Relaxed structures from a DFT study of an adatom of H on free-standing monolayer GaSe

They can include metastable forms and reference structures, such as a clean host or a free molecule. Learned potentials proposed many of the starting structures, and made any amorphous part.

A slab (Ga72HSe72, charge +1), relaxed in HSE06:
145
Lattice="22.6561 0 0 -11.328 19.6207 0 0 0 21" pbc="T T F"
Se 0 2.185 7.6
Se 3.78 2.187 7.595
Se 7.554 2.181 7.594
Se 11.328 2.18 7.594
Se 15.102 2.181 7.593
Se 18.876 2.187 7.595
Se 9.44 5.448 7.594
Se 13.216 5.448 7.593
Se -1.888 5.452 7.596
Se 1.888 5.452 7.596
Se 5.663 5.451 7.595
Se 16.992 5.451 7.595
Se -3.775 8.72 7.596
Se 0 8.72 7.597
Se 3.775 8.72 7.597
Se 7.549 8.714 7.596
Se 11.328 8.715 7.601
Se 15.107 8.714 7.596
Se -5.661 11.988 7.601
Se -1.887 11.99 7.597
Se 1.887 11.99 7.597
Se 5.66 11.988 7.601
Se 9.424 11.974 7.574
Se 13.231 11.974 7.574
Se -7.53 15.255 7.571
Se -3.769 15.261 7.596
Se 0 15.26 7.595
Se 3.768 15.261 7.595
Se 7.529 15.256 7.573
Se -5.66 18.533 7.601
Se -1.886 18.532 7.594
Se 1.886 18.532 7.594
Se 5.659 18.533 7.601
Se -9.434 18.553 7.57
Se 9.433 18.553 7.571
Se 11.328 15.261 7.675
Ga 0 0.006 8.732
Ga 3.787 0.015 8.745
Ga 7.563 0.007 8.75
Ga 11.328 0.003 8.749
Ga 15.092 0.007 8.75
Ga 18.868 0.015 8.744
Ga -1.894 3.277 8.75
Ga 1.893 3.277 8.75
Ga 5.672 3.274 8.75
Ga 9.443 3.268 8.749
Ga 13.213 3.268 8.749
Ga 16.984 3.274 8.75
Ga 7.552 6.531 8.75
Ga 15.103 6.531 8.75
Ga 9.433 9.792 8.746
Ga 13.222 9.792 8.746
Ga 11.328 13.02 8.695
Ga -7.547 13.078 8.734
Ga 7.546 13.078 8.735
Ga -9.386 16.383 8.693
Ga -5.646 16.354 8.745
Ga -1.88 16.356 8.75
Ga 1.88 16.356 8.75
Ga 5.645 16.354 8.746
Ga 9.386 16.382 8.694
Ga -3.777 6.54 8.751
Ga 0 6.542 8.751
Ga 3.777 6.54 8.751
Ga 11.328 6.527 8.75
Ga -5.661 9.802 8.75
Ga -1.887 9.809 8.751
Ga 1.886 9.809 8.751
Ga 5.66 9.802 8.75
Ga -3.767 13.081 8.75
Ga 0 13.081 8.751
Ga 3.767 13.082 8.75
Ga 11.328 12.812 11.14
Ga -9.209 16.484 11.138
Ga 9.208 16.485 11.139
Ga 0 0.013 11.19
Ga 3.807 0.035 11.206
Ga 7.568 0.009 11.207
Ga 11.328 0.004 11.207
Ga 15.087 0.009 11.207
Ga 18.849 0.035 11.206
Ga -1.894 3.279 11.206
Ga 1.893 3.279 11.206
Ga 5.675 3.278 11.206
Ga 9.443 3.268 11.207
Ga 13.212 3.268 11.207
Ga 16.98 3.278 11.206
Ga -3.777 6.54 11.208
Ga 0 6.543 11.208
Ga 3.776 6.54 11.208
Ga 7.551 6.526 11.207
Ga 11.328 6.521 11.207
Ga 15.104 6.526 11.206
Ga -5.659 9.802 11.206
Ga -1.886 9.809 11.208
Ga 1.886 9.809 11.208
Ga 5.659 9.802 11.206
Ga 9.425 9.767 11.207
Ga 13.23 9.766 11.207
Ga -7.542 13.075 11.192
Ga -3.766 13.081 11.206
Ga 0 13.081 11.208
Ga 3.766 13.081 11.206
Ga 7.541 13.075 11.192
Ga -5.619 16.36 11.206
Ga -1.876 16.357 11.207
Ga 1.876 16.357 11.207
Ga 5.618 16.36 11.207
Se 11.328 15.261 11.959
Se 0 2.176 12.353
Se 3.783 2.193 12.367
Se 7.555 2.182 12.365
Se 11.328 2.18 12.364
Se 15.1 2.182 12.365
Se 18.873 2.193 12.367
Se 9.439 5.446 12.365
Se 13.216 5.446 12.365
Se -1.888 5.451 12.364
Se 1.887 5.451 12.364
Se 5.663 5.45 12.366
Se 16.992 5.45 12.365
Se -3.775 8.721 12.364
Se 0 8.72 12.364
Se 3.775 8.721 12.364
Se 7.544 8.708 12.367
Se 11.328 8.71 12.361
Se 15.112 8.708 12.367
Se -5.668 11.993 12.354
Se -1.888 11.989 12.364
Se 1.888 11.989 12.364
Se 5.668 11.993 12.355
Se 9.421 11.966 12.378
Se 13.234 11.966 12.378
Se -7.523 15.256 12.377
Se -3.762 15.26 12.367
Se 0 15.26 12.366
Se 3.761 15.26 12.368
Se 7.522 15.256 12.377
Se -5.656 18.536 12.36
Se -1.885 18.532 12.365
Se 1.884 18.532 12.365
Se 5.655 18.536 12.36
Se -9.429 18.559 12.375
Se 9.428 18.559 12.376
H 11.33 15.264 13.43

A slab (Ga72HSe72, net moment 1 μB), relaxed in HSE06:
145
Lattice="22.6561 0 0 -11.328 19.6207 0 0 0 21" pbc="T T F"
Se 3.774 2.24 7.449
Se -5.613 18.499 7.449
Se 7.557 2.183 7.513
Se 11.337 2.182 7.521
Se 15.113 2.181 7.538
Se 1.882 5.453 7.544
Se 5.671 5.469 7.52
Se 9.446 5.457 7.521
Se 13.223 5.455 7.533
Se 16.997 5.451 7.547
Se -0.003 8.719 7.546
Se 3.774 8.726 7.535
Se 7.556 8.732 7.529
Se 11.333 8.728 7.539
Se 15.107 8.724 7.547
Se -1.891 11.988 7.546
Se 1.887 11.99 7.54
Se 5.667 11.995 7.543
Se 9.445 12.002 7.545
Se -3.776 15.254 7.544
Se 0.004 15.257 7.535
Se 3.782 15.261 7.543
Se -1.869 18.528 7.52
Se 1.9 18.529 7.529
Se 5.676 18.529 7.545
Se 0.002 2.153 7.601
Se 18.887 2.18 7.554
Se -1.885 5.441 7.556
Se -3.776 8.72 7.552
Se -5.67 11.997 7.556
Se 13.22 11.997 7.554
Se -7.574 15.275 7.601
Se 7.561 15.266 7.558
Se 11.348 15.283 7.612
Se -9.41 18.548 7.574
Se 9.47 18.537 7.612
Ga 3.881 0.061 8.603
Ga 11.338 0.002 8.676
Ga 15.109 0 8.689
Ga 18.877 0.006 8.712
Ga 1.909 3.271 8.692
Ga 5.66 3.276 8.655
Ga 9.444 3.273 8.668
Ga 13.219 3.272 8.683
Ga 16.995 3.271 8.7
Ga 20.766 3.268 8.722
Ga -3.773 6.539 8.703
Ga 0 6.541 8.703
Ga 3.78 6.543 8.684
Ga 7.559 6.548 8.676
Ga 11.331 6.542 8.683
Ga 15.107 6.542 8.695
Ga -5.664 9.813 8.703
Ga -1.887 9.811 8.701
Ga 1.888 9.81 8.694
Ga 5.665 9.811 8.688
Ga 9.442 9.815 8.689
Ga 13.218 9.812 8.7
Ga -3.775 13.08 8.703
Ga 0 13.08 8.694
Ga 3.775 13.08 8.694
Ga 7.553 13.081 8.702
Ga 11.332 13.075 8.713
Ga 15.102 13.08 8.722
Ga 9.436 16.348 8.736
Ga -5.653 16.368 8.692
Ga -1.884 16.353 8.684
Ga 1.889 16.352 8.688
Ga 5.665 16.351 8.702
Ga -3.773 19.614 8.655
Ga -9.43 16.404 8.768
Ga -11.277 19.603 8.769
Ga 3.841 0.039 11.056
Ga 11.329 0.002 11.132
Ga 15.09 0 11.145
Ga 5.66 3.269 11.114
Ga 9.442 3.271 11.123
Ga 13.213 3.272 11.139
Ga 3.782 6.538 11.14
Ga 7.555 6.541 11.132
Ga 11.328 6.537 11.139
Ga 1.887 9.808 11.15
Ga 5.661 9.803 11.144
Ga 9.433 9.798 11.145
Ga -0.003 13.081 11.15
Ga 3.769 13.076 11.15
Ga -5.66 16.38 11.15
Ga -1.888 16.357 11.14
Ga 1.88 16.352 11.144
Ga -3.78 19.618 11.114
Ga 18.833 0.008 11.164
Ga 1.915 3.259 11.15
Ga 16.988 3.273 11.157
Ga 20.761 3.27 11.176
Ga -3.775 6.54 11.16
Ga 0.003 6.537 11.158
Ga 15.104 6.54 11.151
Ga -5.664 9.812 11.16
Ga -1.887 9.811 11.158
Ga 13.217 9.805 11.157
Ga 11.311 13.036 11.165
Ga -3.777 13.085 11.158
Ga 7.541 13.069 11.159
Ga 15.101 13.074 11.176
Ga 5.649 16.347 11.159
Ga 9.408 16.332 11.188
Ga 13.181 16.322 11.234
Ga 11.286 19.604 11.235
Se 0.01 2.189 12.323
Se 3.803 2.182 12.294
Se 7.552 2.18 12.261
Se 11.325 2.182 12.285
Se 15.096 2.18 12.299
Se 18.868 2.183 12.325
Se 1.897 5.445 12.298
Se 9.44 5.446 12.285
Se 13.214 5.449 12.296
Se -1.887 5.453 12.319
Se 5.674 5.45 12.28
Se 16.989 5.452 12.309
Se -3.775 8.721 12.311
Se 0.002 8.719 12.308
Se 3.775 8.715 12.298
Se 7.549 8.712 12.297
Se 11.324 8.713 12.299
Se 15.104 8.717 12.309
Se -5.661 11.99 12.319
Se -1.888 11.993 12.309
Se 1.883 11.988 12.303
Se 5.653 11.98 12.304
Se 9.421 11.965 12.315
Se 13.212 11.978 12.325
Se 7.522 15.243 12.328
Se 11.285 15.2 12.334
Se -7.54 15.265 12.322
Se -3.777 15.271 12.298
Se -0.005 15.263 12.298
Se 3.761 15.256 12.304
Se -1.883 18.539 12.281
Se 1.879 18.532 12.297
Se 5.632 18.527 12.316
Se 9.365 18.524 12.335
Se -5.65 18.553 12.294
Se -9.658 18.404 12.61
H 11.966 17.805 13.551

A slab (Ga72HSe72, net moment 1 μB), relaxed in HSE06:
145
Lattice="22.6561 0 0 -11.328 19.6207 0 0 0 21" pbc="T T F"
Se 3.798 2.164 7.53
Se 1.886 5.477 7.53
Se -0.04 2.157 7.551
Se 7.545 2.186 7.6
Se 11.32 2.18 7.588
Se 15.093 2.178 7.578
Se 18.861 2.176 7.576
Se 5.658 5.447 7.625
Se 9.434 5.449 7.596
Se -1.893 5.452 7.586
Se 13.211 5.45 7.584
Se 16.986 5.451 7.581
Se -3.777 8.721 7.584
Se 0 8.723 7.598
Se 3.777 8.711 7.6
Se 7.548 8.716 7.596
Se 11.325 8.719 7.587
Se 15.102 8.721 7.584
Se -5.665 11.99 7.587
Se -1.89 11.99 7.586
Se 1.886 11.986 7.592
Se 5.66 11.984 7.588
Se 9.437 11.986 7.585
Se 13.215 11.989 7.584
Se -7.552 15.259 7.584
Se -3.778 15.26 7.586
Se -0.004 15.258 7.586
Se 3.77 15.255 7.585
Se 7.544 15.252 7.578
Se 11.326 15.255 7.581
Se -9.441 18.525 7.586
Se -5.661 18.53 7.598
Se -1.893 18.531 7.591
Se 1.88 18.528 7.585
Se 5.653 18.524 7.579
Se 9.427 18.516 7.575
Ga 1.884 3.268 8.642
Ga 3.776 0.017 8.727
Ga 7.553 0.013 8.749
Ga 11.322 0.001 8.741
Ga 15.094 -0.001 8.733
Ga 9.43 3.267 8.748
Ga 13.206 3.27 8.736
Ga 16.974 3.271 8.728
Ga 20.753 3.267 8.709
Ga 0.015 6.532 8.728
Ga 11.322 6.539 8.742
Ga 15.097 6.541 8.736
Ga 18.872 6.543 8.736
Ga -5.666 9.81 8.738
Ga -1.889 9.812 8.742
Ga 1.9 9.805 8.749
Ga 5.657 9.804 8.748
Ga 9.436 9.806 8.742
Ga 13.213 9.808 8.738
Ga -7.553 13.079 8.738
Ga -3.775 13.081 8.74
Ga -0.001 13.078 8.741
Ga 3.773 13.075 8.741
Ga 7.547 13.072 8.736
Ga 11.325 13.074 8.736
Ga -5.664 16.349 8.742
Ga 1.883 16.348 8.738
Ga 5.658 16.343 8.733
Ga 9.432 16.334 8.728
Ga 13.215 16.342 8.736
Ga -1.89 16.351 8.741
Ga 7.54 19.614 8.721
Ga 11.317 19.609 8.709
Ga 5.627 3.27 8.776
Ga 3.758 6.508 8.776
Ga 7.551 6.54 8.76
Ga 2.677 3.725 10.88
Ga 3.779 0.029 11.186
Ga 7.559 0.01 11.206
Ga 11.325 0 11.198
Ga 15.094 -0.002 11.189
Ga 5.688 3.271 11.233
Ga 9.451 3.268 11.205
Ga 13.212 3.271 11.192
Ga 16.959 3.276 11.185
Ga 20.683 3.293 11.162
Ga 0.027 6.528 11.186
Ga 7.565 6.548 11.215
Ga 11.329 6.541 11.198
Ga 15.099 6.543 11.192
Ga 18.87 6.548 11.192
Ga 3.789 6.561 11.233
Ga -5.665 9.811 11.194
Ga -1.887 9.812 11.196
Ga 1.9 9.811 11.206
Ga 5.667 9.821 11.205
Ga 9.441 9.811 11.198
Ga 13.215 9.81 11.194
Ga -7.552 13.08 11.194
Ga -3.775 13.081 11.196
Ga -0.001 13.081 11.197
Ga 3.774 13.078 11.198
Ga 7.55 13.076 11.192
Ga 11.328 13.074 11.192
Ga -1.889 16.35 11.197
Ga 1.883 16.348 11.194
Ga 5.657 16.343 11.189
Ga 9.429 16.319 11.185
Ga 13.217 16.339 11.192
Ga -5.662 16.351 11.196
Ga 11.305 19.536 11.162
Ga 7.533 19.61 11.176
Se -0.03 2.163 12.277
Se 15.096 2.177 12.347
Se 18.848 2.173 12.335
Se -1.89 5.447 12.333
Se 13.219 5.45 12.348
Se 16.987 5.449 12.345
Se -3.778 8.72 12.349
Se -0.002 8.714 12.34
Se 15.104 8.721 12.347
Se -5.665 11.99 12.347
Se 9.441 11.993 12.348
Se 13.216 11.99 12.347
Se -7.553 15.26 12.349
Se 3.773 15.261 12.347
Se 7.545 15.255 12.347
Se 11.325 15.257 12.345
Se -9.445 18.531 12.333
Se -5.671 18.532 12.34
Se 1.887 18.528 12.347
Se 5.657 18.527 12.341
Se 9.418 18.506 12.335
Se 3.808 2.162 12.404
Se 7.598 2.172 12.383
Se 11.341 2.178 12.354
Se 1.889 5.487 12.404
Se 5.687 5.463 12.375
Se 9.454 5.451 12.36
Se 7.559 8.732 12.36
Se 11.332 8.722 12.35
Se 3.792 8.765 12.383
Se -1.89 11.99 12.351
Se 1.884 11.996 12.353
Se 5.669 12.003 12.354
Se -3.777 15.26 12.351
Se -0.002 15.26 12.35
Se -1.885 18.525 12.353
H -0.779 1.729 13.471

A slab (Ga72HSe72, charge -1), relaxed in r2SCAN+rVV10:
145
Lattice="22.5035 0 0 -11.2517 19.4886 0 0 0 21" pbc="T T F"
Se 0.001 2.124 6.988
Se 3.737 2.157 7.031
Se 7.495 2.168 7.006
Se 11.252 2.166 7.006
Se 15.008 2.168 7.003
Se 18.767 2.158 7.028
Se -1.878 5.407 7.022
Se 1.879 5.407 7.023
Se 5.625 5.408 7.005
Se 9.376 5.414 7.005
Se 13.127 5.414 7.004
Se 16.879 5.408 7.004
Se -3.751 8.663 6.998
Se 0 8.663 6.998
Se 3.751 8.663 6.998
Se 7.501 8.662 7.007
Se 11.252 8.663 7.005
Se 15.002 8.663 7.007
Se -5.625 11.91 6.999
Se -1.876 11.91 7.003
Se 1.876 11.91 7.003
Se 5.625 11.91 6.998
Se 9.382 11.914 7.006
Se 13.123 11.915 7.006
Se -7.509 15.16 7.024
Se -3.75 15.158 7
Se 0 15.159 7.003
Se 3.749 15.158 6.997
Se 7.509 15.159 7.022
Se 11.252 15.175 7.032
Se -9.416 18.429 7.001
Se -5.631 18.412 7.023
Se -1.875 18.406 6.998
Se 1.874 18.405 6.997
Se 5.63 18.412 7.021
Se 9.414 18.428 6.991
Ga -1.803 3.204 8.147
Ga 1.804 3.204 8.149
Ga 9.379 16.325 8.149
Ga 7.575 19.45 8.147
Ga 7.497 -0.001 8.161
Ga 15.006 -0.001 8.159
Ga 5.606 3.237 8.168
Ga 9.37 3.245 8.162
Ga 13.134 3.245 8.161
Ga 16.898 3.237 8.165
Ga -3.747 6.495 8.16
Ga 0 6.492 8.16
Ga 3.748 6.494 8.16
Ga 7.495 6.493 8.162
Ga 11.252 6.497 8.162
Ga 15.009 6.493 8.161
Ga -5.621 9.748 8.159
Ga -1.874 9.741 8.159
Ga 1.874 9.741 8.159
Ga 5.621 9.748 8.159
Ga 9.377 9.753 8.162
Ga 13.127 9.753 8.162
Ga -7.501 12.997 8.162
Ga -3.753 12.996 8.16
Ga 0 12.993 8.159
Ga 3.753 12.996 8.158
Ga 7.502 12.997 8.16
Ga 11.252 13.017 8.169
Ga -5.63 16.244 8.162
Ga -1.879 16.242 8.159
Ga 1.879 16.242 8.158
Ga 5.63 16.243 8.159
Ga -9.379 16.324 8.153
Ga -7.573 19.45 8.152
Ga 0 19.483 8.158
Ga 22.496 0.007 8.701
Ga 3.717 0.008 10.591
Ga 7.506 -0.001 10.588
Ga 14.998 0 10.586
Ga 18.791 0.007 10.586
Ga 1.864 3.212 10.589
Ga 5.622 3.246 10.598
Ga 9.373 3.247 10.593
Ga 13.132 3.246 10.592
Ga 16.883 3.245 10.596
Ga 20.641 3.211 10.587
Ga -3.752 6.5 10.587
Ga 0 6.492 10.589
Ga 3.752 6.5 10.587
Ga 7.497 6.495 10.593
Ga 11.252 6.497 10.593
Ga 15.007 6.494 10.592
Ga -5.62 9.747 10.59
Ga -1.873 9.741 10.591
Ga 1.874 9.741 10.591
Ga 5.621 9.748 10.59
Ga 9.377 9.75 10.593
Ga 13.127 9.75 10.594
Ga -7.497 12.989 10.589
Ga -3.752 12.995 10.592
Ga 0 12.993 10.59
Ga 3.753 12.996 10.591
Ga 7.498 12.99 10.587
Ga 11.252 12.999 10.599
Ga -5.629 16.244 10.592
Ga -1.878 16.241 10.591
Ga 1.879 16.241 10.59
Ga 5.629 16.243 10.588
Ga 9.401 16.269 10.589
Ga 13.104 16.267 10.592
Ga 0.001 19.483 10.59
Se 11.253 2.164 11.747
Se -1.886 5.416 11.731
Se 1.886 5.416 11.732
Se 7.5 8.663 11.748
Se 15.004 8.663 11.747
Se -1.875 11.91 11.747
Se 1.876 11.91 11.746
Se -7.503 15.146 11.736
Se 7.503 15.147 11.732
Se 0.001 15.158 11.747
Se -5.615 18.414 11.736
Se 5.618 18.415 11.73
Se 3.752 2.167 11.765
Se 7.504 2.165 11.755
Se 15.001 2.165 11.754
Se 18.752 2.166 11.762
Se 5.627 5.416 11.756
Se 9.377 5.414 11.751
Se 13.127 5.414 11.75
Se 16.878 5.415 11.754
Se -3.751 8.665 11.752
Se 0 8.663 11.753
Se 3.751 8.666 11.753
Se 11.252 8.661 11.751
Se -5.622 11.907 11.754
Se 5.623 11.908 11.752
Se 9.375 11.909 11.756
Se 13.129 11.909 11.756
Se -3.749 15.157 11.753
Se 3.75 15.158 11.752
Se 11.251 15.157 11.766
Se -1.871 18.405 11.753
Se 1.872 18.405 11.752
Se 0 2.384 11.957
Se -9.187 18.299 11.955
Se 9.187 18.299 11.955
Ga 0 0.001 12.454
H 11.25 19.478 14.012

A slab (Ga72HSe72, charge -1), relaxed in HSE06:
145
Lattice="22.6561 0 0 -11.328 19.6207 0 0 0 21" pbc="T T F"
Se 0 2.152 6.975
Se 3.762 2.172 7.027
Se 7.547 2.182 7.003
Se 11.328 2.18 7.004
Se 15.109 2.182 7.002
Se 18.893 2.173 7.027
Se -1.893 5.447 7.018
Se 1.892 5.447 7.018
Se 5.663 5.445 7.002
Se 16.993 5.445 7.002
Se 9.44 5.45 7.002
Se 13.216 5.45 7.002
Se -3.776 8.722 6.997
Se 0 8.722 6.997
Se 3.776 8.722 6.997
Se 7.552 8.721 7.004
Se 11.328 8.721 7.003
Se 15.104 8.721 7.005
Se -5.663 11.99 6.998
Se -1.888 11.99 7.002
Se 1.888 11.99 7.002
Se 5.662 11.989 6.997
Se 9.444 11.995 7.004
Se 13.212 11.995 7.004
Se -7.557 15.26 7.02
Se -3.774 15.259 6.998
Se 0 15.26 7.002
Se 3.773 15.259 6.997
Se 7.556 15.259 7.019
Se 11.328 15.278 7.029
Se -9.467 18.547 6.983
Se -5.665 18.536 7.019
Se -1.887 18.53 6.997
Se 1.885 18.529 6.997
Se 5.663 18.535 7.018
Se 9.465 18.545 6.976
Ga -1.814 3.228 8.134
Ga 1.814 3.228 8.134
Ga -9.44 16.435 8.137
Ga 9.439 16.436 8.136
Ga -7.624 19.578 8.136
Ga 7.624 19.577 8.133
Ga 5.644 3.258 8.156
Ga 9.434 3.267 8.152
Ga 13.223 3.267 8.152
Ga 17.012 3.258 8.156
Ga -3.773 6.538 8.152
Ga 0 6.535 8.15
Ga 3.773 6.538 8.151
Ga 7.546 6.536 8.153
Ga 11.328 6.541 8.153
Ga 15.11 6.536 8.153
Ga -5.66 9.813 8.151
Ga -1.887 9.807 8.151
Ga 1.887 9.807 8.151
Ga 5.66 9.813 8.151
Ga 9.441 9.818 8.153
Ga 13.216 9.818 8.153
Ga -7.552 13.085 8.153
Ga -3.778 13.083 8.151
Ga 0 13.08 8.152
Ga 3.778 13.083 8.151
Ga 7.551 13.085 8.153
Ga 11.328 13.105 8.158
Ga -5.668 16.353 8.152
Ga -1.891 16.351 8.151
Ga 1.891 16.351 8.151
Ga 5.667 16.353 8.151
Ga -3.779 19.618 8.152
Ga 0 19.615 8.151
Ga 3.778 19.618 8.151
Ga 22.65 0.004 8.702
Ga 3.744 0.007 10.601
Ga 7.556 -0.002 10.604
Ga 15.1 -0.002 10.603
Ga 18.915 0.006 10.599
Ga 1.877 3.235 10.6
Ga 20.78 3.235 10.6
Ga 5.662 3.269 10.611
Ga 9.437 3.268 10.608
Ga 13.22 3.268 10.608
Ga 16.995 3.268 10.611
Ga -3.776 6.543 10.604
Ga 0 6.536 10.604
Ga 3.777 6.544 10.603
Ga 7.548 6.538 10.609
Ga 11.328 6.54 10.608
Ga 15.108 6.538 10.609
Ga -5.659 9.813 10.607
Ga -1.886 9.807 10.608
Ga 1.886 9.807 10.608
Ga 5.659 9.813 10.607
Ga 9.44 9.815 10.609
Ga 13.216 9.815 10.609
Ga -7.548 13.079 10.605
Ga -3.777 13.083 10.609
Ga 0 13.08 10.607
Ga 3.777 13.083 10.608
Ga 7.548 13.078 10.604
Ga 11.328 13.085 10.612
Ga -5.667 16.353 10.606
Ga -1.891 16.35 10.608
Ga 1.891 16.35 10.608
Ga 5.666 16.352 10.605
Ga 9.462 16.378 10.602
Ga 13.193 16.377 10.603
Ga 0 19.615 10.607
Se -1.898 5.452 11.741
Se 1.898 5.452 11.741
Se -7.554 15.25 11.744
Se 7.553 15.25 11.743
Se -5.655 18.538 11.744
Se 5.656 18.538 11.742
Se 3.779 2.182 11.769
Se 7.555 2.18 11.764
Se 11.328 2.178 11.757
Se 15.102 2.179 11.764
Se 18.878 2.18 11.767
Se 5.665 5.452 11.764
Se 9.441 5.451 11.76
Se 13.216 5.45 11.76
Se 16.992 5.452 11.764
Se -3.776 8.723 11.763
Se 0 8.721 11.762
Se 3.777 8.723 11.762
Se 7.551 8.721 11.757
Se 11.328 8.72 11.761
Se 15.106 8.721 11.758
Se -5.661 11.988 11.763
Se -1.888 11.99 11.758
Se 1.887 11.99 11.758
Se 5.66 11.987 11.763
Se 9.438 11.989 11.765
Se 13.218 11.989 11.765
Se -3.775 15.26 11.763
Se 0 15.26 11.758
Se 3.774 15.259 11.763
Se 11.327 15.26 11.769
Se -1.884 18.529 11.763
Se 1.884 18.529 11.762
Se 0.001 2.401 11.964
Se -9.249 18.423 11.963
Se 9.249 18.423 11.964
Ga 0 0.001 12.465
H -11.328 19.618 14.025

A slab (Ga72HSe72, charge -2, net moment 1 μB), relaxed in r2SCAN+rVV10:
145
Lattice="22.5035 0 0 -11.2517 19.4886 0 0 0 21" pbc="T T F"
Se -0.001 2.121 6.98
Se 3.734 2.159 7.016
Se 7.494 2.169 6.989
Se 11.253 2.167 6.989
Se 15.011 2.17 6.992
Se 18.77 2.159 7.02
Se -1.879 5.405 7.016
Se 1.878 5.405 7.013
Se 5.623 5.408 6.989
Se 9.377 5.415 6.99
Se 13.129 5.415 6.993
Se 16.881 5.408 6.994
Se -3.751 8.661 6.986
Se -0.001 8.66 6.983
Se 3.75 8.661 6.981
Se 7.501 8.661 6.984
Se 11.253 8.662 6.988
Se 15.004 8.661 6.988
Se -5.625 11.909 6.982
Se -1.876 11.909 6.988
Se 1.875 11.91 6.985
Se 5.627 11.91 6.978
Se 9.383 11.916 6.983
Se 13.123 11.916 6.985
Se -7.51 15.16 7.007
Se -3.751 15.159 6.979
Se 0 15.16 6.986
Se 3.751 15.16 6.976
Se 7.512 15.161 7.003
Se 11.253 15.179 7.01
Se -9.413 18.431 6.971
Se -5.63 18.417 7.009
Se -1.874 18.409 6.982
Se 1.876 18.41 6.982
Se 5.632 18.418 7.01
Se 9.415 18.432 6.972
Ga 7.499 0.002 8.147
Ga 11.252 -0.001 8.142
Ga 15.005 0.003 8.149
Ga -1.802 3.203 8.142
Ga 1.803 3.203 8.139
Ga 9.371 3.245 8.145
Ga 13.134 3.245 8.147
Ga 0 6.493 8.149
Ga 3.749 6.494 8.148
Ga 7.494 6.495 8.143
Ga 15.01 6.495 8.148
Ga -5.622 9.747 8.144
Ga -1.873 9.74 8.144
Ga 1.874 9.74 8.14
Ga 5.623 9.747 8.137
Ga 9.376 9.753 8.139
Ga 13.129 9.753 8.142
Ga -7.502 12.996 8.144
Ga -3.753 12.998 8.14
Ga 0.001 12.994 8.143
Ga 3.754 12.998 8.136
Ga 7.504 12.997 8.14
Ga 11.252 13.019 8.143
Ga -5.629 16.244 8.142
Ga -1.88 16.243 8.139
Ga 1.881 16.243 8.138
Ga 5.63 16.244 8.139
Ga -9.38 16.328 8.13
Ga 9.381 16.329 8.128
Ga -7.576 19.451 8.133
Ga 7.578 19.451 8.135
Ga 5.605 3.237 8.15
Ga 16.899 3.237 8.155
Ga -3.748 6.495 8.154
Ga 11.252 6.498 8.15
Ga -11.251 19.486 8.688
Ga 3.711 0.007 10.574
Ga 7.505 0.001 10.577
Ga 14.999 0.001 10.578
Ga 18.795 0.009 10.578
Ga 1.861 3.212 10.581
Ga 5.623 3.247 10.583
Ga 9.371 3.249 10.579
Ga 13.133 3.249 10.582
Ga 16.88 3.248 10.588
Ga 20.645 3.212 10.584
Ga -3.752 6.501 10.583
Ga 0.001 6.492 10.58
Ga 3.753 6.501 10.578
Ga 7.498 6.493 10.577
Ga 11.252 6.498 10.584
Ga 15.006 6.494 10.582
Ga -5.62 9.75 10.578
Ga -1.874 9.743 10.579
Ga 1.876 9.743 10.576
Ga 5.621 9.749 10.572
Ga 9.379 9.751 10.574
Ga 13.125 9.752 10.577
Ga -7.499 12.991 10.574
Ga -3.753 12.997 10.576
Ga 0.001 12.994 10.577
Ga 3.754 12.996 10.571
Ga 7.5 12.992 10.569
Ga 11.252 12.998 10.576
Ga -5.63 16.245 10.573
Ga -1.878 16.243 10.575
Ga 1.879 16.243 10.574
Ga 5.632 16.244 10.571
Ga 9.401 16.274 10.571
Ga 13.104 16.274 10.571
Ga 0 19.484 10.577
Se 3.753 2.165 11.749
Se 7.503 2.165 11.743
Se 11.251 2.165 11.732
Se 15 2.165 11.747
Se -1.885 5.417 11.725
Se 1.888 5.417 11.722
Se 5.627 5.417 11.742
Se 9.377 5.416 11.739
Se 13.126 5.416 11.742
Se 16.877 5.417 11.748
Se -3.751 8.667 11.743
Se 0.002 8.665 11.739
Se 3.753 8.667 11.738
Se 7.501 8.665 11.727
Se 11.251 8.664 11.738
Se 15.003 8.665 11.732
Se -5.624 11.911 11.739
Se -1.875 11.913 11.733
Se 1.878 11.912 11.73
Se 5.625 11.91 11.733
Se 9.375 11.912 11.736
Se 13.128 11.912 11.739
Se -7.505 15.149 11.716
Se 7.507 15.149 11.715
Se -3.75 15.16 11.735
Se 0.001 15.16 11.731
Se 3.752 15.159 11.733
Se 11.252 15.159 11.742
Se -5.619 18.415 11.718
Se -1.872 18.406 11.739
Se 1.873 18.406 11.739
Se 5.62 18.414 11.717
Se 18.752 2.166 11.753
Se -9.188 18.298 11.947
Se 9.191 18.298 11.948
Se 0.002 2.382 11.956
Ga 0.002 -0.001 12.466
H -11.247 19.485 14.029
